Relaxed structures from a DFT study of GaMe3 adsorbed on bare amorphous InGaZnO4

They can include metastable forms and reference structures, such as a clean host or a free molecule. Learned potentials proposed many of the starting structures, and made any amorphous part.

A slab (C3Ga13H15In12O51Zn12), relaxed in r2SCAN+rVV10 with the first 49 atoms held:
106
Lattice="10.829 0 0 0.3179 10.7511 0 0 0 32" pbc="T T F"
H 6.159 1.301 5.038
H 9.985 6.903 5
O 6.706 1.677 5.732
H 1.831 8.44 5.737
O 10.09 6.826 5.95
H 6.772 5.285 6.134
O 8.868 9.608 6.05
O 2.513 8.651 6.381
H 3.297 10.146 6.561
Zn 3.717 7.121 6.902
Zn 6.086 3.032 7.03
O 6.423 4.947 6.963
O 2.601 5.678 7.016
In 7.698 0.346 7.124
Zn 0.766 6.134 7.088
Ga 9.493 8.29 7.071
O 3.888 10.652 7.162
O 5.386 7.717 7.442
O 4.489 2.702 8.114
O 0.259 7.92 8.051
O 1.716 3.176 8.243
Zn 1.709 9.127 8.236
Ga 4.83 9.322 8.173
O 7.258 2.042 8.269
In 2.622 1.39 8.402
H 9.552 5.044 8.396
O 10.501 5.272 8.447
O 8.415 7.617 8.45
O 6.345 10.305 8.376
In 3.377 4.463 8.578
In 6.727 6.307 8.645
O 9.246 10.389 8.787
O 0.994 0.127 8.881
O 3.435 8.629 9.243
In 5.629 1.426 9.6
O 8.09 4.944 9.619
O 4.987 5.459 9.582
Ga 10.218 0.599 9.681
O 9.913 2.411 9.734
Zn 8.079 2.971 9.749
In 10.23 7.105 9.838
In 7.68 9.351 9.783
In 0.573 3.853 9.89
O 3.678 0.929 10.12
O 2.184 5.177 10.183
Zn 4.381 7.154 10.381
O 6.287 7.765 10.385
O 6.467 2.804 10.964
Zn 2.419 8.977 10.968
O 6.552 0.061 11.014
O 0.608 8.409 10.998
O 10.447 5.541 11.199
O 8.823 8.291 11.187
Zn 5.703 4.551 11.266
O 1.508 2.466 11.433
Ga 8.7 5.036 11.403
O 9.994 0.265 11.514
Ga 2.93 1.259 11.796
O 3.233 7.305 11.921
Ga 7.117 7.516 12.124
Ga 10.201 9.241 12.098
O 9.027 3.443 12.232
In 2.361 5.385 12.226
O 7.146 5.662 12.158
O 2.877 10.255 12.289
In 10.633 2.006 12.595
O 4.253 4.567 12.561
In 6.402 1.121 12.717
O 4.342 1.674 12.923
O 5.804 8.39 13.261
Zn 3.909 8.448 13.368
O 8.367 7.783 13.56
Ga 4.71 3.309 13.817
O 1.234 4.65 13.836
O 6.525 2.881 13.919
Ga 8.253 3.392 13.935
O 10.667 9.559 13.88
O 1.312 1.445 14.036
Zn 1.855 10.353 13.979
O 9.321 1.934 14.243
O 7.515 10.604 14.264
Ga 7.073 8.859 14.547
O 2.508 8.688 14.657
Zn 9.056 0.107 14.773
O 8.845 4.91 14.818
Zn 0.801 8.017 14.807
Ga 10.724 4.965 15.096
Ga 8.608 6.774 15.102
In 2.021 2.975 15.19
O 3.92 3.446 15.405
O 10.472 6.762 15.486
H 10.598 0.648 15.969
O 7.445 7.828 16.009
O 0.42 3.692 16.272
H 8.935 1.162 16.664
C 9.929 0.74 16.832
H 2.358 0.982 16.826
H 10.24 10.609 17.47
C 2.071 1.629 17.67
Ga 0.177 2.297 17.68
H 2.854 2.38 17.809
H 2.139 0.96 18.534
H 9.181 3.614 18.876
C 10.151 3.214 19.178
H 10.769 4.043 19.525
H 9.987 2.535 20.017

A slab (C3Ga13H15In12O51Zn12), relaxed in r2SCAN+rVV10 with the first 49 atoms held:
106
Lattice="10.829 0 0 0.3179 10.7511 0 0 0 32" pbc="T T F"
H 6.159 1.301 5.038
H 9.985 6.903 5
O 6.706 1.677 5.732
H 1.831 8.44 5.737
O 10.09 6.826 5.95
H 6.772 5.285 6.134
O 8.868 9.608 6.05
O 2.513 8.651 6.381
H 3.297 10.146 6.561
Zn 3.717 7.121 6.902
Zn 6.086 3.032 7.03
O 6.423 4.947 6.963
O 2.601 5.678 7.016
In 7.698 0.346 7.124
Zn 0.766 6.134 7.088
Ga 9.493 8.29 7.071
O 3.888 10.652 7.162
O 5.386 7.717 7.442
O 4.489 2.702 8.114
O 0.259 7.92 8.051
O 1.716 3.176 8.243
Zn 1.709 9.127 8.236
Ga 4.83 9.322 8.173
O 7.258 2.042 8.269
In 2.622 1.39 8.402
H 9.552 5.044 8.396
O 10.501 5.272 8.447
O 8.415 7.617 8.45
O 6.345 10.305 8.376
In 3.377 4.463 8.578
In 6.727 6.307 8.645
O 9.246 10.389 8.787
O 0.994 0.127 8.881
O 3.435 8.629 9.243
In 5.629 1.426 9.6
O 8.09 4.944 9.619
O 4.987 5.459 9.582
Ga 10.218 0.599 9.681
O 9.913 2.411 9.734
Zn 8.079 2.971 9.749
In 10.23 7.105 9.838
In 7.68 9.351 9.783
In 0.573 3.853 9.89
O 3.678 0.929 10.12
O 2.184 5.177 10.183
Zn 4.381 7.154 10.381
O 6.287 7.765 10.385
O 6.467 2.804 10.964
Zn 2.419 8.977 10.968
O 6.569 0.074 10.986
O 0.617 8.411 10.988
O 10.425 5.516 11.193
O 8.845 8.293 11.164
Zn 5.687 4.562 11.299
O 1.522 2.467 11.381
Ga 8.687 5 11.424
O 9.998 0.301 11.544
Ga 2.924 1.259 11.793
O 3.235 7.297 11.925
Ga 7.122 7.525 12.126
Ga 10.214 9.249 12.072
In 2.352 5.376 12.237
O 7.144 5.667 12.162
O 8.988 3.399 12.297
O 2.906 10.246 12.284
In 6.443 1.204 12.642
In 10.686 2.101 12.609
O 4.263 4.582 12.651
O 4.381 1.684 12.855
O 5.807 8.408 13.233
Zn 3.923 8.472 13.354
O 8.362 7.855 13.537
Ga 4.688 3.256 13.828
O 1.198 4.609 13.782
O 1.4 1.476 13.946
O 10.725 9.584 13.855
O 6.538 2.887 13.976
Ga 8.283 3.405 14.049
Zn 1.91 10.384 13.986
O 7.597 10.641 14.1
Zn 9.117 0.169 14.388
O 9.462 2.011 14.419
Ga 7.029 8.941 14.533
O 2.545 8.721 14.671
H 4.621 0.039 14.768
O 8.869 4.979 14.805
Zn 0.862 8.038 14.816
Ga 10.777 5.052 15.117
Ga 8.61 6.845 15.073
In 1.813 2.852 15.421
O 3.868 3.108 15.425
O 10.467 6.857 15.442
C 5.03 10.682 15.853
O 7.448 7.907 15.98
H 6.07 10.512 16.145
H 4.407 9.853 16.195
O 0.489 3.965 16.411
H 1.524 0.504 16.7
Ga 4.139 1.631 16.735
C 2.108 1.247 17.256
H 1.421 1.933 17.763
H 6.109 2.783 17.855
H 2.549 0.669 18.079
C 5.131 2.446 18.205
H 4.598 3.312 18.599
H 5.292 1.739 19.021

A slab (C3Ga13H15In12O51Zn12), relaxed in r2SCAN+rVV10 with the first 49 atoms held:
106
Lattice="10.829 0 0 0.3179 10.7511 0 0 0 32" pbc="T T F"
H 6.159 1.301 5.038
H 9.985 6.903 5
O 6.706 1.677 5.732
H 1.831 8.44 5.737
O 10.09 6.826 5.95
H 6.772 5.285 6.134
O 8.868 9.608 6.05
O 2.513 8.651 6.381
H 3.297 10.146 6.561
Zn 3.717 7.121 6.902
Zn 6.086 3.032 7.03
O 6.423 4.947 6.963
O 2.601 5.678 7.016
In 7.698 0.346 7.124
Zn 0.766 6.134 7.088
Ga 9.493 8.29 7.071
O 3.888 10.652 7.162
O 5.386 7.717 7.442
O 4.489 2.702 8.114
O 0.259 7.92 8.051
O 1.716 3.176 8.243
Zn 1.709 9.127 8.236
Ga 4.83 9.322 8.173
O 7.258 2.042 8.269
In 2.622 1.39 8.402
H 9.552 5.044 8.396
O 10.501 5.272 8.447
O 8.415 7.617 8.45
O 6.345 10.305 8.376
In 3.377 4.463 8.578
In 6.727 6.307 8.645
O 9.246 10.389 8.787
O 0.994 0.127 8.881
O 3.435 8.629 9.243
In 5.629 1.426 9.6
O 8.09 4.944 9.619
O 4.987 5.459 9.582
Ga 10.218 0.599 9.681
O 9.913 2.411 9.734
Zn 8.079 2.971 9.749
In 10.23 7.105 9.838
In 7.68 9.351 9.783
In 0.573 3.853 9.89
O 3.678 0.929 10.12
O 2.184 5.177 10.183
Zn 4.381 7.154 10.381
O 6.287 7.765 10.385
O 6.467 2.804 10.964
Zn 2.419 8.977 10.968
O 6.569 0.074 10.986
O 0.616 8.411 10.987
O 10.425 5.517 11.194
O 8.845 8.293 11.165
Zn 5.687 4.562 11.298
O 1.521 2.469 11.386
Ga 8.687 5 11.424
O 9.997 0.301 11.543
Ga 2.924 1.259 11.792
O 3.233 7.298 11.924
Ga 7.121 7.525 12.127
Ga 10.214 9.249 12.071
In 2.351 5.377 12.237
O 7.144 5.667 12.161
O 8.99 3.4 12.297
O 2.901 10.249 12.284
In 6.441 1.203 12.642
In 10.685 2.097 12.613
O 4.263 4.584 12.648
O 4.379 1.686 12.853
O 5.803 8.406 13.231
Zn 3.92 8.47 13.355
O 8.358 7.857 13.538
Ga 4.688 3.259 13.825
O 1.2 4.614 13.788
O 10.722 9.585 13.855
O 1.396 1.477 13.956
O 6.537 2.888 13.973
Ga 8.282 3.405 14.048
Zn 1.91 10.385 13.99
O 7.59 10.64 14.102
Zn 9.111 0.166 14.389
O 9.457 2.008 14.418
Ga 7.021 8.941 14.535
O 2.539 8.718 14.669
H 4.615 0.041 14.755
O 8.866 4.979 14.805
Zn 0.855 8.039 14.815
Ga 10.773 5.054 15.12
Ga 8.605 6.845 15.073
In 1.817 2.864 15.419
O 3.87 3.111 15.422
O 10.461 6.858 15.444
C 5.012 10.676 15.84
O 7.44 7.905 15.98
H 6.046 10.488 16.143
H 4.373 9.855 16.171
O 0.486 3.965 16.411
Ga 4.146 1.631 16.732
H 1.467 0.614 16.754
C 2.13 1.299 17.299
H 1.516 2.022 17.844
H 6.173 2.738 17.793
H 2.558 0.662 18.085
C 5.196 2.427 18.171
H 4.698 3.308 18.577
H 5.363 1.719 18.985

A slab (C3Ga13H15In12O51Zn12), relaxed in r2SCAN+rVV10 with the first 49 atoms held:
106
Lattice="10.829 0 0 0.3179 10.7511 0 0 0 32" pbc="T T F"
H 6.159 1.301 5.038
H 9.985 6.903 5
O 6.706 1.677 5.732
H 1.831 8.44 5.737
O 10.09 6.826 5.95
H 6.772 5.285 6.134
O 8.868 9.608 6.05
O 2.513 8.651 6.381
H 3.297 10.146 6.561
Zn 3.717 7.121 6.902
Zn 6.086 3.032 7.03
O 6.423 4.947 6.963
O 2.601 5.678 7.016
In 7.698 0.346 7.124
Zn 0.766 6.134 7.088
Ga 9.493 8.29 7.071
O 3.888 10.652 7.162
O 5.386 7.717 7.442
O 4.489 2.702 8.114
O 0.259 7.92 8.051
O 1.716 3.176 8.243
Zn 1.709 9.127 8.236
Ga 4.83 9.322 8.173
O 7.258 2.042 8.269
In 2.622 1.39 8.402
H 9.552 5.044 8.396
O 10.501 5.272 8.447
O 8.415 7.617 8.45
O 6.345 10.305 8.376
In 3.377 4.463 8.578
In 6.727 6.307 8.645
O 9.246 10.389 8.787
O 0.994 0.127 8.881
O 3.435 8.629 9.243
In 5.629 1.426 9.6
O 8.09 4.944 9.619
O 4.987 5.459 9.582
Ga 10.218 0.599 9.681
O 9.913 2.411 9.734
Zn 8.079 2.971 9.749
In 10.23 7.105 9.838
In 7.68 9.351 9.783
In 0.573 3.853 9.89
O 3.678 0.929 10.12
O 2.184 5.177 10.183
Zn 4.381 7.154 10.381
O 6.287 7.765 10.385
O 6.467 2.804 10.964
Zn 2.419 8.977 10.968
O 6.551 0.06 11.014
O 0.608 8.409 10.998
O 10.447 5.542 11.199
O 8.823 8.29 11.187
Zn 5.702 4.55 11.267
O 1.508 2.466 11.434
Ga 8.699 5.037 11.403
O 9.994 0.265 11.514
Ga 2.929 1.258 11.795
O 3.233 7.305 11.92
Ga 7.116 7.516 12.124
Ga 10.201 9.241 12.098
O 9.027 3.444 12.231
In 2.36 5.386 12.226
O 7.145 5.663 12.158
O 2.875 10.255 12.289
In 10.632 2.006 12.595
O 4.252 4.566 12.562
In 6.402 1.121 12.718
O 4.342 1.672 12.923
O 5.803 8.391 13.261
Zn 3.908 8.449 13.368
O 8.365 7.784 13.56
Ga 4.708 3.308 13.817
O 1.233 4.652 13.835
O 6.523 2.881 13.918
Ga 8.252 3.393 13.933
O 10.667 9.559 13.879
O 1.309 1.445 14.038
Zn 1.853 10.353 13.978
O 9.317 1.934 14.241
O 7.515 10.604 14.265
Ga 7.071 8.86 14.548
O 2.507 8.688 14.657
Zn 9.057 0.107 14.774
O 8.843 4.911 14.816
Zn 0.8 8.017 14.805
Ga 10.721 4.967 15.094
Ga 8.606 6.775 15.101
In 2.017 2.977 15.189
O 3.917 3.442 15.405
O 10.469 6.764 15.486
H 10.601 0.662 15.965
O 7.442 7.828 16.009
O 0.416 3.694 16.27
H 8.933 1.164 16.663
C 9.927 0.742 16.827
H 2.356 0.983 16.856
H 10.244 10.612 17.465
C 2.062 1.643 17.687
Ga 0.166 2.304 17.68
H 2.839 2.401 17.814
H 2.129 0.993 18.566
H 9.17 3.656 18.831
C 10.118 3.225 19.162
H 10.745 4.033 19.541
H 9.905 2.541 19.984

A slab (C3Ga13H15In12O51Zn12), relaxed in r2SCAN+rVV10 with the first 49 atoms held:
106
Lattice="10.829 0 0 0.3179 10.7511 0 0 0 32" pbc="T T F"
H 6.159 1.301 5.038
H 9.985 6.903 5
O 6.706 1.677 5.732
H 1.831 8.44 5.737
O 10.09 6.826 5.95
H 6.772 5.285 6.134
O 8.868 9.608 6.05
O 2.513 8.651 6.381
H 3.297 10.146 6.561
Zn 3.717 7.121 6.902
Zn 6.086 3.032 7.03
O 6.423 4.947 6.963
O 2.601 5.678 7.016
In 7.698 0.346 7.124
Zn 0.766 6.134 7.088
Ga 9.493 8.29 7.071
O 3.888 10.652 7.162
O 5.386 7.717 7.442
O 4.489 2.702 8.114
O 0.259 7.92 8.051
O 1.716 3.176 8.243
Zn 1.709 9.127 8.236
Ga 4.83 9.322 8.173
O 7.258 2.042 8.269
In 2.622 1.39 8.402
H 9.552 5.044 8.396
O 10.501 5.272 8.447
O 8.415 7.617 8.45
O 6.345 10.305 8.376
In 3.377 4.463 8.578
In 6.727 6.307 8.645
O 9.246 10.389 8.787
O 0.994 0.127 8.881
O 3.435 8.629 9.243
In 5.629 1.426 9.6
O 8.09 4.944 9.619
O 4.987 5.459 9.582
Ga 10.218 0.599 9.681
O 9.913 2.411 9.734
Zn 8.079 2.971 9.749
In 10.23 7.105 9.838
In 7.68 9.351 9.783
In 0.573 3.853 9.89
O 3.678 0.929 10.12
O 2.184 5.177 10.183
Zn 4.381 7.154 10.381
O 6.287 7.765 10.385
O 6.467 2.804 10.964
Zn 2.419 8.977 10.968
O 6.551 0.069 10.989
O 0.603 8.417 10.988
O 10.42 5.498 11.197
O 8.833 8.284 11.169
Zn 5.714 4.563 11.271
O 1.478 2.461 11.424
Ga 8.699 4.949 11.44
O 9.945 0.286 11.512
Ga 2.921 1.282 11.789
O 3.251 7.341 11.922
Ga 7.131 7.517 12.115
Ga 10.192 9.249 12.1
In 2.413 5.433 12.2
O 7.171 5.655 12.168
O 2.865 10.28 12.279
O 9.038 3.356 12.378
In 10.627 1.946 12.644
O 4.286 4.592 12.59
In 6.395 1.146 12.68
O 4.347 1.714 12.904
O 5.79 8.421 13.203
Zn 3.899 8.485 13.394
O 8.375 7.862 13.543
Ga 4.74 3.318 13.836
O 1.277 4.791 13.805
O 10.719 9.657 13.821
O 1.364 1.528 13.995
O 6.554 2.876 13.954
Zn 1.863 10.41 13.975
Ga 8.278 3.367 14.095
O 7.522 10.659 14.177
Ga 7.035 8.93 14.494
O 9.451 1.994 14.64
O 2.51 8.748 14.687
O 8.852 4.991 14.767
Zn 0.746 8.184 14.859
Ga 10.731 5.157 14.989
Zn 9.312 10.744 15.046
In 2.012 3.122 15.101
Ga 8.534 6.838 15.087
O 3.925 3.433 15.421
O 10.406 6.893 15.477
O 7.23 7.777 15.907
O 0.388 3.852 16.156
H 1.013 0.306 16.475
Ga 10.127 2.3 16.559
C 9.485 9.96 16.851
H 7.605 2.33 17.018
H 8.711 9.206 16.996
H 10.455 9.483 17.03
C 0.799 1.146 17.137
H 1.728 1.716 17.28
C 8.473 2.834 17.45
H 8.319 3.912 17.376
H 9.356 10.712 17.633
H 0.567 0.724 18.117
H 8.509 2.576 18.509

A slab (C3Ga13H15In12O51Zn12), relaxed in r2SCAN+rVV10 with the first 49 atoms held:
106
Lattice="10.829 0 0 0.3179 10.7511 0 0 0 32" pbc="T T F"
H 6.159 1.301 5.038
H 9.985 6.903 5
O 6.706 1.677 5.732
H 1.831 8.44 5.737
O 10.09 6.826 5.95
H 6.772 5.285 6.134
O 8.868 9.608 6.05
O 2.513 8.651 6.381
H 3.297 10.146 6.561
Zn 3.717 7.121 6.902
Zn 6.086 3.032 7.03
O 6.423 4.947 6.963
O 2.601 5.678 7.016
In 7.698 0.346 7.124
Zn 0.766 6.134 7.088
Ga 9.493 8.29 7.071
O 3.888 10.652 7.162
O 5.386 7.717 7.442
O 4.489 2.702 8.114
O 0.259 7.92 8.051
O 1.716 3.176 8.243
Zn 1.709 9.127 8.236
Ga 4.83 9.322 8.173
O 7.258 2.042 8.269
In 2.622 1.39 8.402
H 9.552 5.044 8.396
O 10.501 5.272 8.447
O 8.415 7.617 8.45
O 6.345 10.305 8.376
In 3.377 4.463 8.578
In 6.727 6.307 8.645
O 9.246 10.389 8.787
O 0.994 0.127 8.881
O 3.435 8.629 9.243
In 5.629 1.426 9.6
O 8.09 4.944 9.619
O 4.987 5.459 9.582
Ga 10.218 0.599 9.681
O 9.913 2.411 9.734
Zn 8.079 2.971 9.749
In 10.23 7.105 9.838
In 7.68 9.351 9.783
In 0.573 3.853 9.89
O 3.678 0.929 10.12
O 2.184 5.177 10.183
Zn 4.381 7.154 10.381
O 6.287 7.765 10.385
O 6.467 2.804 10.964
Zn 2.419 8.977 10.968
O 6.531 0.073 10.987
O 8.841 8.269 11.039
O 0.629 8.306 11.123
O 10.455 5.475 11.181
Zn 5.74 4.596 11.278
O 1.502 2.469 11.436
Ga 8.719 4.991 11.42
O 9.969 0.178 11.557
Ga 2.945 1.28 11.779
O 3.281 7.343 11.933
In 2.396 5.453 12.198
O 7.208 5.68 12.19
Ga 7.265 7.563 12.167
Ga 10.14 9.035 12.235
O 9.031 3.365 12.315
O 2.918 10.28 12.261
In 10.619 1.943 12.557
O 4.283 4.618 12.581
In 6.411 1.196 12.656
O 4.346 1.735 12.913
O 8.867 7.781 13.291
O 5.975 8.329 13.309
Zn 4.072 8.418 13.363
Ga 4.732 3.353 13.828
O 1.296 4.764 13.833
O 6.545 2.938 13.941
Zn 1.946 10.361 13.946
O 1.26 1.459 14.02
Ga 8.251 3.502 14.009
O 10.82 9.617 13.951
O 7.611 10.629 14.036
Zn 9.089 0.062 14.444
O 9.352 2.038 14.549
O 2.658 8.707 14.634
O 8.904 5.081 14.721
Ga 8.777 7.058 14.948
Zn 0.984 8.043 14.88
Ga 6.607 9.229 14.882
In 2.009 3.054 15.033
Ga 10.751 5.088 15.043
H 4.334 0.111 15.191
O 3.899 3.425 15.413
O 10.592 6.851 15.543
C 5.173 10.158 15.848
O 7.658 8.081 15.857
O 0.351 3.665 16.139
H 4.447 9.487 16.301
H 0.758 0.375 16.475
Ga 9.839 2.316 16.463
H 5.656 10.745 16.633
H 7.355 2.949 16.739
H 10.287 10.507 16.853
C 10.656 0.602 17
C 8.274 3.144 17.3
H 8.389 4.223 17.399
H 0.039 0.615 18.072
H 8.131 2.725 18.298

A slab (C3Ga13H15In12O51Zn12), relaxed in r2SCAN+rVV10 with the first 49 atoms held:
106
Lattice="10.829 0 0 0.3179 10.7511 0 0 0 32" pbc="T T F"
H 6.159 1.301 5.038
H 9.985 6.903 5
O 6.706 1.677 5.732
H 1.831 8.44 5.737
O 10.09 6.826 5.95
H 6.772 5.285 6.134
O 8.868 9.608 6.05
O 2.513 8.651 6.381
H 3.297 10.146 6.561
Zn 3.717 7.121 6.902
Zn 6.086 3.032 7.03
O 6.423 4.947 6.963
O 2.601 5.678 7.016
In 7.698 0.346 7.124
Zn 0.766 6.134 7.088
Ga 9.493 8.29 7.071
O 3.888 10.652 7.162
O 5.386 7.717 7.442
O 4.489 2.702 8.114
O 0.259 7.92 8.051
O 1.716 3.176 8.243
Zn 1.709 9.127 8.236
Ga 4.83 9.322 8.173
O 7.258 2.042 8.269
In 2.622 1.39 8.402
H 9.552 5.044 8.396
O 10.501 5.272 8.447
O 8.415 7.617 8.45
O 6.345 10.305 8.376
In 3.377 4.463 8.578
In 6.727 6.307 8.645
O 9.246 10.389 8.787
O 0.994 0.127 8.881
O 3.435 8.629 9.243
In 5.629 1.426 9.6
O 8.09 4.944 9.619
O 4.987 5.459 9.582
Ga 10.218 0.599 9.681
O 9.913 2.411 9.734
Zn 8.079 2.971 9.749
In 10.23 7.105 9.838
In 7.68 9.351 9.783
In 0.573 3.853 9.89
O 3.678 0.929 10.12
O 2.184 5.177 10.183
Zn 4.381 7.154 10.381
O 6.287 7.765 10.385
O 6.467 2.804 10.964
Zn 2.419 8.977 10.968
O 6.536 0.065 11.014
O 0.615 8.426 10.961
O 10.411 5.518 11.17
O 8.839 8.318 11.178
Zn 5.698 4.554 11.259
O 1.558 2.45 11.383
Ga 8.694 4.983 11.414
O 10.04 0.353 11.575
Ga 2.935 1.244 11.787
O 3.232 7.293 11.934
Ga 10.234 9.302 12.04
Ga 7.144 7.497 12.117
In 2.352 5.344 12.228
O 7.153 5.637 12.17
O 8.974 3.379 12.312
O 2.922 10.235 12.285
O 4.245 4.558 12.513
In 6.357 1.185 12.684
In 10.806 2.318 12.745
O 4.306 1.662 12.964
O 5.865 8.381 13.286
Zn 3.962 8.461 13.345
O 0.916 4.444 13.45
O 8.421 7.745 13.528
Ga 4.548 3.328 13.838
O 10.7 9.522 13.854
Zn 1.857 10.359 13.938
O 6.422 2.917 13.962
Ga 8.132 3.478 13.981
O 1.269 1.431 14.119
O 7.586 10.635 14.16
Zn 9.148 0.156 14.407
O 9.296 2.082 14.541
Ga 7.19 8.872 14.513
O 2.575 8.728 14.655
O 8.895 4.926 14.817
Zn 0.917 7.979 14.794
Ga 10.838 4.846 14.975
Ga 8.758 6.788 15.084
O 3.552 3.703 15.243
O 10.637 6.66 15.4
In 2.151 2.371 15.815
O 7.68 7.932 16.007
O 0.359 3.513 16.181
H 0.196 0.012 16.38
Ga 9.717 2.322 16.48
H 7.303 3.171 16.775
H 9.608 10.535 16.756
C 10.169 0.433 16.913
H 2.968 10.658 16.89
C 2.695 0.914 17.307
C 8.219 3.213 17.371
H 3.715 1.124 17.627
H 8.438 4.26 17.579
H 10.38 0.327 17.98
H 2.028 0.972 18.165
H 8.007 2.712 18.318
